Relaxed surfaces of PtTe (R-3m)

Miller indices refer to the conventional cell with roughly a = 4.0 Å, c = 20.0 Å. A slab's termination, or an adsorbate's site, needn't be the most stable one. Unless it was free, the lattice is the bulk crystal's, which may come from another functional.

A (0001) slab with H added as an adsorbate (HPt12Te12), relaxed in RPBE with the first 15 atoms held:
25
Lattice="0 6.8663 0 -5.9464 3.4331 0 0 0 25.0266" pbc="T T F"
Te 0 0 5.612
Te -1.982 3.433 5.612
Te -3.964 6.866 5.612
Pt -3.964 2.289 6.891
Pt 0 2.289 6.891
Pt -1.982 5.722 6.891
Pt -1.982 1.144 8.429
Pt -3.964 4.578 8.429
Pt 0 4.578 8.429
Te 0 0 9.728
Te -1.982 3.433 9.728
Te -3.964 6.866 9.728
Te -3.964 2.289 12.799
Te 0 2.289 12.799
Te -1.982 5.722 12.799
Pt -3.944 4.567 14.124
Pt -5.945 8.023 14.125
Pt -2.018 8.01 14.067
H -1.132 1.305 15.506
Pt -5.917 3.439 15.735
Pt -1.949 3.421 15.691
Pt -3.946 6.858 15.659
Te -3.946 2.28 16.99
Te -1.983 5.672 16.988
Te -5.825 5.803 17.124

A (0001) slab with H added as an adsorbate (HPt12Te12), relaxed in RPBE with the first 15 atoms held:
25
Lattice="0 6.8663 0 -5.9464 3.4331 0 0 0 25.0266" pbc="T T F"
Te 0 0 5.612
Te -1.982 3.433 5.612
Te -3.964 6.866 5.612
Pt -3.964 2.289 6.891
Pt 0 2.289 6.891
Pt -1.982 5.722 6.891
Pt -1.982 1.144 8.429
Pt -3.964 4.578 8.429
Pt 0 4.578 8.429
Te 0 0 9.728
Te -1.982 3.433 9.728
Te -3.964 6.866 9.728
Te -3.964 2.289 12.799
Te 0 2.289 12.799
Te -1.982 5.722 12.799
Pt -3.96 4.575 14.085
Pt 0 4.582 14.086
Pt -1.986 8.009 14.086
Pt -2.046 3.47 15.635
Pt -3.9 6.902 15.635
Pt -5.946 10.226 15.635
Te 0 2.289 16.71
Te -3.964 2.288 16.985
Te -1.981 5.722 16.985
H -0.001 2.289 18.438
